Relaxed structures from a DFT study of these cases:
- a 2-atom Cu cluster on bare RuAl(110)
- a single Cu adatom on bare RuAl(110)
- a 3-atom Cu cluster on bare RuAl(110)
- a 4-atom Cu cluster on bare RuAl(110)
- a 5-atom Cu cluster on bare RuAl(110)
- a 6-atom Cu cluster on bare RuAl(110)

They can include metastable forms and reference structures, such as a clean host or a free molecule. Learned potentials proposed many of the starting structures, and made any amorphous part.

A slab (Al32Cu6Ru32), relaxed in PBEsol with the first 32 atoms held:
70
Lattice="11.9071 0 0 -5.9535 8.4196 0 0 0 24.8" pbc="T T F"
Al 1.488 0 2
Al 4.465 0 2
Al 7.442 0 2
Al 10.419 0 2
Ru 0 2.105 2
Ru 2.977 2.105 2
Ru 5.954 2.105 2
Ru 8.93 2.105 2
Al -1.488 4.21 2
Al 1.488 4.21 2
Al 4.465 4.21 2
Al 7.442 4.21 2
Ru -2.977 6.315 2
Ru 0 6.315 2
Ru 2.977 6.315 2
Ru 5.954 6.315 2
Ru 0 0 4.105
Ru 2.977 0 4.105
Ru 5.954 0 4.105
Ru 8.93 0 4.105
Al -1.488 2.105 4.105
Al 1.488 2.105 4.105
Al 4.465 2.105 4.105
Al 7.442 2.105 4.105
Ru -2.977 4.21 4.105
Ru 0 4.21 4.105
Ru 2.977 4.21 4.105
Ru 5.954 4.21 4.105
Al -4.465 6.315 4.105
Al -1.488 6.315 4.105
Al 1.488 6.315 4.105
Al 4.465 6.315 4.105
Al -1.489 4.205 6.143
Al 1.494 0.007 6.162
Al 4.466 0.011 6.165
Al 7.426 0.009 6.161
Ru -0.01 2.104 6.22
Ru 2.978 2.106 6.218
Ru 5.947 2.119 6.224
Ru 8.941 2.092 6.226
Al 1.48 4.205 6.183
Al 4.438 4.213 6.196
Al 7.478 4.201 6.174
Ru -2.96 6.319 6.173
Ru -0.015 6.317 6.167
Ru 2.956 6.32 6.189
Ru 5.973 6.306 6.186
Al 4.471 8.415 6.229
Ru 2.994 0.061 8.248
Ru 5.928 0.056 8.248
Ru -0.091 4.165 8.242
Al 4.49 6.339 8.22
Al 1.482 2.152 8.345
Ru -2.881 4.169 8.298
Ru 6 4.218 8.264
Ru 2.922 4.268 8.325
Al -4.329 6.3 8.264
Al 1.341 6.285 8.274
Al -1.49 6.354 8.286
Ru -5.827 8.391 8.316
Ru 2.849 8.36 8.306
Al 10.411 1.958 8.386
Al 7.463 2.123 8.365
Al 4.447 2.193 8.376
Cu 2.904 6.287 10.11
Cu 7.383 4.37 10.224
Cu 6.121 6.455 10.162
Cu 4.449 8.196 10.229
Cu 4.608 4.529 10.273
Cu 4.497 6.37 11.854

A slab (Al32Cu6Ru32, net moment 0.7 μB), relaxed in r2SCAN+rVV10 with the first 32 atoms held:
70
Lattice="11.9071 0 0 -5.9535 8.4196 0 0 0 24.8" pbc="T T F"
Al 1.488 0 2
Al 4.465 0 2
Al 7.442 0 2
Al 10.419 0 2
Ru 0 2.105 2
Ru 2.977 2.105 2
Ru 5.954 2.105 2
Ru 8.93 2.105 2
Al -1.488 4.21 2
Al 1.488 4.21 2
Al 4.465 4.21 2
Al 7.442 4.21 2
Ru -2.977 6.315 2
Ru 0 6.315 2
Ru 2.977 6.315 2
Ru 5.954 6.315 2
Ru 0 0 4.105
Ru 2.977 0 4.105
Ru 5.954 0 4.105
Ru 8.93 0 4.105
Al -1.488 2.105 4.105
Al 1.488 2.105 4.105
Al 4.465 2.105 4.105
Al 7.442 2.105 4.105
Ru -2.977 4.21 4.105
Ru 0 4.21 4.105
Ru 2.977 4.21 4.105
Ru 5.954 4.21 4.105
Al -4.465 6.315 4.105
Al -1.488 6.315 4.105
Al 1.488 6.315 4.105
Al 4.465 6.315 4.105
Al -1.488 4.209 6.126
Al 4.465 0.003 6.234
Ru -0.012 2.1 6.197
Ru 2.943 2.11 6.184
Ru 5.987 2.11 6.184
Ru 8.942 2.1 6.196
Al 1.465 4.218 6.203
Al 4.465 4.214 6.15
Al 7.466 4.218 6.204
Ru -2.969 6.32 6.229
Ru -0.007 6.32 6.229
Ru 2.972 6.312 6.231
Ru 5.959 6.312 6.231
Al -4.466 8.414 6.158
Al 1.489 8.414 6.159
Al 4.465 8.411 6.176
Al 4.465 2.047 8.116
Al 10.419 1.981 8.307
Al 1.39 2.166 8.299
Al 7.54 2.165 8.299
Ru -2.814 4.218 8.308
Ru -0.163 4.219 8.308
Ru 3.019 4.204 8.312
Ru 5.911 4.204 8.312
Al 1.448 6.226 8.348
Al 7.483 6.226 8.348
Al 4.465 6.318 8.341
Al -1.489 6.477 8.338
Ru 2.942 8.366 8.263
Ru 5.989 8.366 8.263
Ru 2.822 0.044 8.355
Ru 6.107 0.044 8.355
Cu 3.131 2.087 10.122
Cu 5.799 2.088 10.122
Cu 4.465 0.028 10.205
Cu 1.556 4.016 10.19
Cu 7.376 4.016 10.189
Cu 4.464 4.147 10.336

A slab (Al32Cu6Ru32), relaxed in RPBE with the first 32 atoms held:
70
Lattice="11.9071 0 0 -5.9535 8.4196 0 0 0 24.8" pbc="T T F"
Al 1.488 0 2
Al 4.465 0 2
Al 7.442 0 2
Al 10.419 0 2
Ru 0 2.105 2
Ru 2.977 2.105 2
Ru 5.954 2.105 2
Ru 8.93 2.105 2
Al -1.488 4.21 2
Al 1.488 4.21 2
Al 4.465 4.21 2
Al 7.442 4.21 2
Ru -2.977 6.315 2
Ru 0 6.315 2
Ru 2.977 6.315 2
Ru 5.954 6.315 2
Ru 0 0 4.105
Ru 2.977 0 4.105
Ru 5.954 0 4.105
Ru 8.93 0 4.105
Al -1.488 2.105 4.105
Al 1.488 2.105 4.105
Al 4.465 2.105 4.105
Al 7.442 2.105 4.105
Ru -2.977 4.21 4.105
Ru 0 4.21 4.105
Ru 2.977 4.21 4.105
Ru 5.954 4.21 4.105
Al -4.465 6.315 4.105
Al -1.488 6.315 4.105
Al 1.488 6.315 4.105
Al 4.465 6.315 4.105
Ru -0.01 2.099 6.243
Ru 2.944 2.109 6.229
Ru 5.987 2.108 6.229
Ru 8.94 2.1 6.243
Al -1.488 4.211 6.2
Al 4.465 4.205 6.235
Al -4.467 8.41 6.231
Al 1.49 8.41 6.231
Al 4.465 8.408 6.219
Al 4.465 0.005 6.276
Al 1.469 4.216 6.251
Al 7.461 4.216 6.251
Ru -2.972 6.32 6.272
Ru -0.005 6.32 6.272
Ru 2.974 6.303 6.268
Ru 5.956 6.303 6.268
Al 4.465 2.091 8.225
Al 1.4 2.123 8.417
Al 7.53 2.123 8.417
Al 10.419 2.073 8.41
Ru -2.89 4.23 8.405
Ru -0.086 4.23 8.405
Ru 2.962 4.201 8.427
Ru 5.968 4.2 8.427
Al 4.465 6.278 8.429
Al -1.488 6.405 8.446
Ru 2.991 8.391 8.36
Ru 5.94 8.391 8.36
Ru 2.896 0.037 8.451
Ru 6.034 0.037 8.451
Al -4.447 6.293 8.459
Al 1.471 6.294 8.459
Cu 3.13 2.08 10.325
Cu 5.8 2.081 10.324
Cu 1.58 4.103 10.437
Cu 7.352 4.103 10.436
Cu 4.464 4.238 10.497
Cu -1.488 8.335 10.452

A slab (Al32Cu6Ru32, net moment 0.2 μB), relaxed in r2SCAN+rVV10 with the first 32 atoms held:
70
Lattice="11.9071 0 0 -5.9535 8.4196 0 0 0 24.8" pbc="T T F"
Al 1.488 0 2
Al 4.465 0 2
Al 7.442 0 2
Al 10.419 0 2
Ru 0 2.105 2
Ru 2.977 2.105 2
Ru 5.954 2.105 2
Ru 8.93 2.105 2
Al -1.488 4.21 2
Al 1.488 4.21 2
Al 4.465 4.21 2
Al 7.442 4.21 2
Ru -2.977 6.315 2
Ru 0 6.315 2
Ru 2.977 6.315 2
Ru 5.954 6.315 2
Ru 0 0 4.105
Ru 2.977 0 4.105
Ru 5.954 0 4.105
Ru 8.93 0 4.105
Al -1.488 2.105 4.105
Al 1.488 2.105 4.105
Al 4.465 2.105 4.105
Al 7.442 2.105 4.105
Ru -2.977 4.21 4.105
Ru 0 4.21 4.105
Ru 2.977 4.21 4.105
Ru 5.954 4.21 4.105
Al -4.465 6.315 4.105
Al -1.488 6.315 4.105
Al 1.488 6.315 4.105
Al 4.465 6.315 4.105
Al 4.46 0.003 6.226
Ru -0.014 2.101 6.183
Ru 2.959 2.113 6.191
Ru 5.971 2.101 6.194
Ru 8.942 2.103 6.177
Al -1.49 4.212 6.153
Al 1.46 4.218 6.178
Al 4.49 4.21 6.195
Al 7.449 4.215 6.191
Ru -2.967 6.314 6.217
Ru -0.009 6.323 6.224
Ru 2.982 6.306 6.226
Ru 5.953 6.317 6.216
Al -4.469 8.413 6.172
Al 1.501 8.413 6.171
Al 4.464 8.411 6.171
Al 4.438 2.085 8.212
Ru 2.869 0.02 8.332
Ru 6.061 0.054 8.325
Al 1.37 2.119 8.255
Al 7.569 2.132 8.265
Al 10.42 2.073 8.277
Ru -2.898 4.247 8.274
Ru -0.084 4.247 8.315
Ru 2.937 4.21 8.294
Ru 5.994 4.158 8.346
Al 4.484 6.234 8.344
Al 1.466 6.302 8.333
Al 7.446 6.27 8.313
Ru 3.005 8.373 8.275
Ru 5.934 8.366 8.274
Al -1.481 6.447 8.353
Cu 6.011 2.124 10.122
Cu 2.827 1.968 10.163
Cu 4.477 0.219 10.269
Cu 4.321 3.892 10.31
Cu 1.559 4.038 10.258
Cu 4.425 2.044 11.88

A slab (Al32Cu6Ru32), relaxed in RPBE with the first 32 atoms held:
70
Lattice="11.9071 0 0 -5.9535 8.4196 0 0 0 24.8" pbc="T T F"
Al 1.488 0 2
Al 4.465 0 2
Al 7.442 0 2
Al 10.419 0 2
Ru 0 2.105 2
Ru 2.977 2.105 2
Ru 5.954 2.105 2
Ru 8.93 2.105 2
Al -1.488 4.21 2
Al 1.488 4.21 2
Al 4.465 4.21 2
Al 7.442 4.21 2
Ru -2.977 6.315 2
Ru 0 6.315 2
Ru 2.977 6.315 2
Ru 5.954 6.315 2
Ru 0 0 4.105
Ru 2.977 0 4.105
Ru 5.954 0 4.105
Ru 8.93 0 4.105
Al -1.488 2.105 4.105
Al 1.488 2.105 4.105
Al 4.465 2.105 4.105
Al 7.442 2.105 4.105
Ru -2.977 4.21 4.105
Ru 0 4.21 4.105
Ru 2.977 4.21 4.105
Ru 5.954 4.21 4.105
Al -4.465 6.315 4.105
Al -1.488 6.315 4.105
Al 1.488 6.315 4.105
Al 4.465 6.315 4.105
Ru -0.012 2.1 6.229
Ru 2.964 2.114 6.243
Ru 5.968 2.102 6.242
Ru 8.941 2.103 6.222
Al -1.488 4.213 6.211
Al 1.466 4.216 6.232
Al 7.445 4.214 6.234
Al -4.465 8.413 6.229
Al 1.498 8.411 6.225
Al 4.464 8.409 6.22
Al 4.46 0.003 6.274
Al 4.482 4.208 6.265
Ru -2.968 6.315 6.267
Ru -0.008 6.323 6.276
Ru 2.982 6.302 6.272
Ru 5.952 6.313 6.265
Al 4.445 2.099 8.338
Ru 2.897 0.022 8.44
Ru 6.037 0.046 8.422
Al 1.383 2.107 8.364
Al 7.558 2.118 8.367
Al 10.422 2.092 8.385
Ru -2.921 4.249 8.361
Ru -0.058 4.247 8.414
Ru 2.921 4.204 8.414
Ru 6.009 4.166 8.445
Al 7.445 6.294 8.433
Ru 3.009 8.381 8.365
Ru 5.929 8.373 8.366
Al 4.479 6.235 8.458
Al 1.475 6.318 8.456
Al -1.48 6.419 8.481
Cu 6.055 2.139 10.325
Cu 2.798 1.99 10.373
Cu 4.48 0.169 10.477
Cu 4.349 3.967 10.496
Cu 1.548 4.178 10.464
Cu 4.442 2.078 12.156
